Relaxed structures: Mo(110) on HfO2(−111) (baddeleyite structure)

The metal film is strained to fit the substrate, and the learned potential PET-MAD placed it. DFT then relaxed the substrate's upper half and the film's two nearest planes, with the rest of the film rigid.

The substrate's slab alone (24 Hf and 48 O atoms), relaxed in r2SCAN+rVV10:
72
Lattice="6.7021 0 0 -0.258 13.0265 0 0 0 28.1754" pbc="T T F"
O 1.703 1.589 5.5
O 4.925 8.103 5.5
O 4.651 2.442 5.941
O 1.171 8.955 5.941
O 3.186 5.781 6.031
O 6.408 12.294 6.031
Hf 6.648 1.502 6.378
O 0.093 3.618 6.38
Hf 3.168 8.015 6.378
O 3.315 10.131 6.38
Hf 4.805 4.388 6.647
Hf 1.325 10.902 6.647
O 6.168 5.974 6.684
O 2.688 12.487 6.684
Hf 3.057 1.513 6.936
Hf 1.404 5.097 6.925
Hf 6.279 8.026 6.936
Hf 4.626 11.61 6.925
O 2.854 3.661 7.435
O 6.076 10.174 7.435
O 5.052 0.548 7.64
O 1.572 7.061 7.64
O 1.117 1.445 7.983
O 4.339 7.959 7.983
O 5.04 4.091 8.615
O 1.56 10.605 8.615
O 1.119 4.788 8.985
O 4.341 11.302 8.985
O 3.332 1.727 9.221
O -0.148 8.24 9.221
Hf 3.088 3.913 9.527
Hf 6.31 10.426 9.527
O 3.292 5.942 9.63
O -0.188 12.456 9.63
Hf 4.828 0.315 9.787
Hf 1.348 6.828 9.787
Hf 1.358 0.984 9.957
Hf 4.58 7.497 9.957
O 6.114 1.894 10.105
O 2.634 8.407 10.105
Hf 6.303 3.931 10.23
Hf 2.823 10.444 10.23
O 6.098 6.084 10.524
O 2.618 12.597 10.524
O 1.585 3.031 10.762
O 4.807 9.545 10.762
O 4.363 3.739 11.138
O 0.883 10.252 11.138
O 1.595 6.378 11.766
O 4.817 12.892 11.766
O 1.143 0.753 12.1
O 4.365 7.266 12.1
O 6.553 4.163 12.325
O 3.073 10.677 12.325
Hf 1.307 2.723 12.814
Hf 6.361 6.307 12.821
Hf 4.529 9.236 12.814
Hf 2.881 12.82 12.821
O 3.243 1.847 13.067
Hf 4.604 3.434 13.105
O 6.465 8.36 13.067
Hf 1.124 9.947 13.105
O 2.615 4.203 13.366
Hf 2.768 6.32 13.368
O 5.837 10.716 13.366
Hf 5.99 12.834 13.368
O 6.228 2.035 13.71
O 2.748 8.548 13.71
O 4.759 5.381 13.814
O 1.279 11.894 13.814
O 1.012 6.234 14.253
O 4.234 12.747 14.253

The strained film alone (52 Mo atoms), relaxed in r2SCAN+rVV10:
52
Lattice="6.7021 0 0 -0.258 13.0265 0 0 0 28.1754" pbc="T T F"
Mo 4.144 0.658 16.285
Mo 0 1.66 16.285
Mo 2.558 2.662 16.285
Mo 5.115 3.664 16.285
Mo 0.971 4.666 16.285
Mo 3.529 5.668 16.285
Mo 6.087 6.67 16.285
Mo 1.943 7.672 16.285
Mo 4.501 8.674 16.285
Mo 0.356 9.676 16.285
Mo 2.914 10.678 16.285
Mo 5.472 11.68 16.285
Mo 1.328 12.682 16.285
Mo 6.218 0.157 18.482
Mo 2.073 1.159 18.482
Mo 4.631 2.161 18.482
Mo 0.487 3.163 18.482
Mo 3.045 4.165 18.482
Mo 5.603 5.167 18.482
Mo 1.459 6.169 18.482
Mo 4.017 7.171 18.482
Mo -0.128 8.173 18.482
Mo 2.43 9.176 18.482
Mo 4.988 10.178 18.482
Mo 0.844 11.18 18.482
Mo 3.402 12.182 18.482
Mo 4.146 0.657 20.756
Mo 0.002 1.659 20.756
Mo 2.56 2.661 20.756
Mo 5.118 3.663 20.756
Mo 0.973 4.665 20.756
Mo 3.531 5.668 20.756
Mo 6.089 6.67 20.756
Mo 1.945 7.671 20.756
Mo 4.503 8.674 20.756
Mo 0.359 9.676 20.756
Mo 2.916 10.678 20.756
Mo 5.474 11.68 20.756
Mo 1.33 12.682 20.756
Mo 6.218 0.156 22.979
Mo 2.074 1.158 22.979
Mo 4.632 2.16 22.979
Mo 0.488 3.162 22.979
Mo 3.045 4.164 22.979
Mo 5.603 5.167 22.979
Mo 1.459 6.168 22.979
Mo 4.017 7.171 22.979
Mo -0.127 8.173 22.979
Mo 2.431 9.175 22.979
Mo 4.988 10.177 22.979
Mo 0.844 11.179 22.979
Mo 3.402 12.181 22.979
